Relaxed crystal structures

Rb2Te5 (C2/m), relaxed in r2SCAN:
{"group": "C2/m", "cell": {"a": 12.282, "b": 9.278, "c": 5.831, "beta": 121.43}, "sites": [["Rb", "4i", 0.3173, 0, -0.0085], ["Te", "2a", 0, 0, 0], ["Te", "8j", 0.0906, 0.2375, 0.425]]}

RbCuWS4 (I-4), relaxed in r2SCAN:
{"group": "I-4", "cell": {"a": 8.203, "c": 5.432}, "sites": [["Rb", "2c", 0, 0.5, 0.25], ["W", "2a", 0, 0, 0], ["Cu", "2b", 0, 0, 0.5], ["S", "8g", 0.1906, 0.1094, 0.2364]]}

RbB2O3F (P3), relaxed in r2SCAN:
{"group": "P3", "cell": {"a": 4.491, "c": 5.085}, "sites": [["Rb", "1a", 0, 0, 0.554], ["B", "1b", "1/3", "2/3", 0.0098], ["B", "1c", "2/3", "1/3", 0.0807], ["F", "1c", "2/3", "1/3", 0.3736], ["O", "3d", 0.3917, 0.3949, 0.0023]]}

RbB2O3F (P-3), relaxed in r2SCAN:
{"group": "P-3", "cell": {"a": 4.507, "c": 10.151}, "sites": [["Rb", "1a", 0, 0, 0], ["Rb", "1b", 0, 0, 0.5], ["B", "2d", "1/3", "2/3", 0.2228], ["B", "2d", "2/3", "1/3", 0.2591], ["F", "2d", "2/3", "1/3", 0.4035], ["O", "6g", 0.3956, 0.3985, 0.2176]]}

RbB2O3F (P321), relaxed in r2SCAN:
{"group": "P321", "cell": {"a": 4.507, "c": 10.139}, "sites": [["Rb", "1a", 0, 0, 0], ["Rb", "1b", 0, 0, 0.5], ["B", "2d", "1/3", "2/3", 0.2227], ["B", "2d", "2/3", "1/3", 0.2591], ["F", "2d", "2/3", "1/3", 0.4037], ["O", "6g", 0.3956, 0.3985, 0.2175]]}
